Relaxed surfaces of Th5PSe4 (C2/m)

Miller indices refer to the conventional cell with roughly a = 13.9 Å, b = 4.2 Å, c = 10.2 Å, beta = 119.5°. A slab's termination, or an adsorbate's site, needn't be the most stable one. Unless it was free, the lattice is the bulk crystal's, which may come from another functional.

A (101) slab with N added as an adsorbate (1 N, 6 P, 24 Se and 30 Th atoms), relaxed in RPBE with the first 40 atoms held:
61
Lattice="8.3401 0 0 0 21.3073 0 0 0 21.7775" pbc="T T F"
Se 2.085 1.847 6.391
Se 6.255 1.847 6.391
Se 2.085 10.464 6.386
Se 6.255 10.464 6.386
Se 2.085 18.89 6.41
Se 6.255 18.89 6.41
Se 2.085 6.157 6.501
Se 6.255 6.157 6.501
P 2.085 14.675 6.52
P 6.255 14.675 6.52
Th 0 12.714 6.764
Th 4.17 12.714 6.764
Th 0 16.635 6.755
Th 4.17 16.635 6.755
Th 0 3.953 6.916
Th 4.17 3.953 6.916
Th 0 8.329 6.94
Th 4.17 8.329 6.94
Th 0 21.035 6.93
Th 4.17 21.035 6.93
Se 0 17.044 9.543
Se 4.17 17.044 9.543
P 0 8.532 9.639
P 4.17 8.532 9.639
Th 2.085 10.529 9.595
Th 6.255 10.529 9.595
Se 0 12.707 9.577
Se 4.17 12.707 9.577
Th 2.085 14.883 9.597
Th 6.255 14.883 9.597
Th 2.085 19.185 9.639
Th 6.255 19.185 9.639
Se 0 0.019 9.734
Se 4.17 0.019 9.734
Th 2.085 2.18 9.681
Th 6.255 2.18 9.681
Se 0 4.357 9.7
Se 4.17 4.357 9.7
Th 2.085 6.534 9.682
Th 6.255 6.534 9.682
Th 4.275 8.5 12.343
Th 8.235 8.5 12.343
Th 4.294 17.5 12.324
Th 8.216 17.5 12.324
Th 0.005 0.403 12.526
Th 4.164 0.403 12.526
Th 4.172 4.304 12.516
Th 8.337 4.304 12.516
Se 2.085 10.426 12.573
Th 0.343 13.017 12.641
Th 3.83 13.016 12.641
Se 2.085 15.6 12.557
P 6.255 2.351 12.748
P 2.085 2.357 12.766
Se 6.255 10.822 12.753
Se 6.256 15.15 12.782
Se 2.085 19.497 12.842
Se 2.085 6.501 12.894
Se 6.255 6.41 13.03
Se 6.255 19.598 13.022
N 2.086 13.01 13.837

A (101) slab (6 P, 24 Se and 30 Th atoms), relaxed in RPBE with the first 40 atoms held:
60
Lattice="8.3401 0 0 0 21.3073 0 0 0 21.7775" pbc="T T F"
Se 2.085 1.847 6.391
Se 6.255 1.847 6.391
Se 2.085 10.464 6.386
Se 6.255 10.464 6.386
Se 2.085 18.89 6.41
Se 6.255 18.89 6.41
Se 2.085 6.157 6.501
Se 6.255 6.157 6.501
P 2.085 14.675 6.52
P 6.255 14.675 6.52
Th 0 12.714 6.764
Th 4.17 12.714 6.764
Th 0 16.635 6.755
Th 4.17 16.635 6.755
Th 0 3.953 6.916
Th 4.17 3.953 6.916
Th 0 8.329 6.94
Th 4.17 8.329 6.94
Th 0 21.035 6.93
Th 4.17 21.035 6.93
Se 0 17.044 9.543
Se 4.17 17.044 9.543
P 0 8.532 9.639
P 4.17 8.532 9.639
Th 2.085 10.529 9.595
Th 6.255 10.529 9.595
Se 0 12.707 9.577
Se 4.17 12.707 9.577
Th 2.085 14.883 9.597
Th 6.255 14.883 9.597
Th 2.085 19.185 9.639
Th 6.255 19.185 9.639
Se 0 0.019 9.734
Se 4.17 0.019 9.734
Th 2.085 2.18 9.681
Th 6.255 2.18 9.681
Se 0 4.357 9.7
Se 4.17 4.357 9.7
Th 2.085 6.534 9.682
Th 6.255 6.534 9.682
Th 0.002 8.722 12.34
Th 4.168 8.722 12.34
Th 0.004 17.316 12.348
Th 4.167 17.316 12.348
Th 0.003 13.082 12.366
Th 4.17 13.081 12.365
Th -0.001 0.407 12.525
Th 4.17 0.407 12.525
Th 0 4.339 12.51
Th 4.17 4.339 12.51
P 2.085 2.374 12.76
P 6.255 2.374 12.762
Se 2.085 10.889 12.785
Se 6.255 10.89 12.782
Se 2.085 6.584 12.896
Se 6.255 6.586 12.896
Se 2.085 15.19 12.892
Se 6.256 15.193 12.883
Se 2.085 19.462 12.87
Se 6.255 19.459 12.867

A (101) slab with NH2 added as an adsorbate (2 H, 1 N, 6 P, 24 Se and 30 Th atoms), relaxed in RPBE with the first 40 atoms held:
63
Lattice="8.3401 0 0 0 21.3073 0 0 0 21.7775" pbc="T T F"
Se 2.085 1.847 6.391
Se 6.255 1.847 6.391
Se 2.085 10.464 6.386
Se 6.255 10.464 6.386
Se 2.085 18.89 6.41
Se 6.255 18.89 6.41
Se 2.085 6.157 6.501
Se 6.255 6.157 6.501
P 2.085 14.675 6.52
P 6.255 14.675 6.52
Th 0 12.714 6.764
Th 4.17 12.714 6.764
Th 0 16.635 6.755
Th 4.17 16.635 6.755
Th 0 3.953 6.916
Th 4.17 3.953 6.916
Th 0 8.329 6.94
Th 4.17 8.329 6.94
Th 0 21.035 6.93
Th 4.17 21.035 6.93
Se 0 17.044 9.543
Se 4.17 17.044 9.543
P 0 8.532 9.639
P 4.17 8.532 9.639
Th 2.085 10.529 9.595
Th 6.255 10.529 9.595
Se 0 12.707 9.577
Se 4.17 12.707 9.577
Th 2.085 14.883 9.597
Th 6.255 14.883 9.597
Th 2.085 19.185 9.639
Th 6.255 19.185 9.639
Se 0 0.019 9.734
Se 4.17 0.019 9.734
Th 2.085 2.18 9.681
Th 6.255 2.18 9.681
Se 0 4.357 9.7
Se 4.17 4.357 9.7
Th 2.085 6.534 9.682
Th 6.255 6.534 9.682
Th 0.001 8.688 12.341
Th 4.165 8.663 12.341
Th 0.003 17.355 12.342
Th 4.181 17.375 12.338
Th 4.176 13.068 12.356
Th 0.003 0.409 12.526
Th 4.173 0.404 12.526
Th 0.001 4.33 12.511
Th 4.171 4.332 12.511
Th 0.002 13.023 12.615
Se 6.218 10.825 12.729
P 2.089 2.37 12.762
P 6.256 2.37 12.761
Se 2.121 10.833 12.762
Se 2.118 15.233 12.78
Se 6.237 15.227 12.819
Se 2.079 6.556 12.909
Se 6.26 6.56 12.905
Se 2.085 19.48 12.88
Se 6.266 19.484 12.885
N 8.333 13.008 14.886
H 0.417 12.292 15.479
H 7.92 13.706 15.507

A (31-2) slab (3 P, 12 Se and 15 Th atoms), relaxed in RPBE:
30
Lattice="9.4246 0 0 -0.0115 9.4237 0 0 0 21.7742" pbc="T T F"
Se 3.723 7.805 7.649
P 9.331 0.224 7.747
Se 5.524 2.118 7.701
Se 1.767 4.033 7.67
Se 7.467 5.844 7.71
Th 2.599 1.145 8.056
Th 0.848 6.969 8.068
Th 6.619 8.741 8.104
Th 8.417 2.912 8.17
Th 4.597 4.986 8.159
Th 0.025 0.033 10.809
Se 2.901 0.92 10.84
Th 5.763 1.83 10.902
P 8.502 2.767 10.887
Th 1.817 3.703 10.872
Se 4.678 4.613 10.934
Se 0.93 6.562 10.864
Th 3.784 7.479 10.887
Se 6.638 8.395 10.91
Th 7.554 5.501 10.965
Th 2.983 0.547 13.615
Th 8.587 2.621 13.604
Th 4.98 4.389 13.718
Th 0.949 6.216 13.67
Th 6.72 7.988 13.707
P 7.673 5.31 14.027
Se 5.813 1.501 14.104
Se 2.056 3.416 14.073
Se 3.845 7.153 14.126
Se 0.101 9.113 14.065

A (31-2) slab with N added as an adsorbate (1 N, 3 P, 12 Se and 15 Th atoms), relaxed in RPBE with the first 20 atoms held:
31
Lattice="-0.0115 9.4237 0 -9.4246 0 0 0 0 21.7742" pbc="T T F"
Se -7.658 4.033 6.42
Se -5.702 7.805 6.399
P -0.094 0.224 6.497
Se -3.901 2.118 6.451
Se -1.957 5.844 6.46
Th -6.825 1.145 6.806
Th -8.577 6.969 6.818
Th -1.007 2.912 6.92
Th -4.828 4.986 6.909
Th -2.806 8.741 6.854
Th -9.399 0.033 9.559
Se -6.524 0.92 9.59
P -0.923 2.767 9.637
Th -7.608 3.703 9.622
Se -8.495 6.562 9.614
Th -5.641 7.479 9.637
Th -3.662 1.83 9.652
Se -4.746 4.613 9.684
Th -1.87 5.501 9.715
Se -2.786 8.395 9.66
Th -0.855 2.675 12.349
Th -6.286 0.761 12.368
Se -9.082 0.009 12.549
Th -4.574 4.31 12.463
P -1.965 5.171 12.549
Se -7.464 3.543 12.843
Th -8.768 6.417 12.751
Se -5.574 7.238 12.809
Th -2.459 7.993 12.791
Se -3.511 1.533 12.951
N -0.865 7.243 13.987

A (31-2) slab with N added as an adsorbate (1 N, 3 P, 12 Se and 15 Th atoms), relaxed in RPBE with the first 20 atoms held:
31
Lattice="-0.0115 9.4237 0 -9.4246 0 0 0 0 21.7742" pbc="T T F"
Se -7.658 4.033 6.42
Se -5.702 7.805 6.399
P -0.094 0.224 6.497
Se -3.901 2.118 6.451
Se -1.957 5.844 6.46
Th -6.825 1.145 6.806
Th -8.577 6.969 6.818
Th -1.007 2.912 6.92
Th -4.828 4.986 6.909
Th -2.806 8.741 6.854
Th -9.399 0.033 9.559
Se -6.524 0.92 9.59
P -0.923 2.767 9.637
Th -7.608 3.703 9.622
Se -8.495 6.562 9.614
Th -5.641 7.479 9.637
Th -3.662 1.83 9.652
Se -4.746 4.613 9.684
Th -1.87 5.501 9.715
Se -2.786 8.395 9.66
Th -6.563 0.688 12.37
Th -0.794 2.593 12.355
Th -8.47 6.269 12.416
Th -4.399 4.565 12.575
Th -2.762 7.926 12.574
P -1.627 5.269 12.705
Se -3.655 1.557 12.816
Se -7.358 3.522 12.849
Se -5.72 7.318 12.788
Se -9.377 9.123 12.842
N -3.022 5.973 13.655

A (31-2) slab (3 P, 12 Se and 15 Th atoms), relaxed in RPBE with the first 20 atoms held:
30
Lattice="-0.0115 9.4237 0 -9.4246 0 0 0 0 21.7742" pbc="T T F"
Se -7.658 4.033 6.42
Se -5.702 7.805 6.399
P -0.094 0.224 6.497
Se -3.901 2.118 6.451
Se -1.957 5.844 6.46
Th -6.825 1.145 6.806
Th -8.577 6.969 6.818
Th -1.007 2.912 6.92
Th -4.828 4.986 6.909
Th -2.806 8.741 6.854
Th -9.399 0.033 9.559
Se -6.524 0.92 9.59
P -0.923 2.767 9.637
Th -7.608 3.703 9.622
Se -8.495 6.562 9.614
Th -5.641 7.479 9.637
Th -3.662 1.83 9.652
Se -4.746 4.613 9.684
Th -1.87 5.501 9.715
Se -2.786 8.395 9.66
Th -6.458 0.573 12.367
Th -0.86 2.64 12.355
Th -8.497 6.234 12.421
Th -4.468 4.409 12.47
Th -2.725 8.009 12.459
Se -7.39 3.439 12.827
P -1.773 5.329 12.777
Se -9.342 9.136 12.813
Se -3.631 1.521 12.862
Se -5.601 7.175 12.877

A (31-2) slab with NH2 added as an adsorbate (2 H, 1 N, 3 P, 12 Se and 15 Th atoms), relaxed in RPBE with the first 20 atoms held:
33
Lattice="-0.0115 9.4237 0 -9.4246 0 0 0 0 21.7742" pbc="T T F"
Se -7.658 4.033 6.42
Se -5.702 7.805 6.399
P -0.094 0.224 6.497
Se -3.901 2.118 6.451
Se -1.957 5.844 6.46
Th -6.825 1.145 6.806
Th -8.577 6.969 6.818
Th -1.007 2.912 6.92
Th -4.828 4.986 6.909
Th -2.806 8.741 6.854
Th -9.399 0.033 9.559
Se -6.524 0.92 9.59
P -0.923 2.767 9.637
Th -7.608 3.703 9.622
Se -8.495 6.562 9.614
Th -5.641 7.479 9.637
Th -3.662 1.83 9.652
Se -4.746 4.613 9.684
Th -1.87 5.501 9.715
Se -2.786 8.395 9.66
Th -0.842 2.685 12.358
Th -8.527 6.277 12.419
Th -2.738 8.009 12.449
Th -4.446 4.426 12.468
Th -6.472 0.64 12.631
Se -9.4 9.161 12.734
Se -3.574 1.546 12.791
Se -7.391 3.529 12.811
P -1.774 5.353 12.792
Se -5.61 7.168 12.823
N -6.491 0.611 14.901
H -6.826 1.371 15.497
H -6.199 9.283 15.523
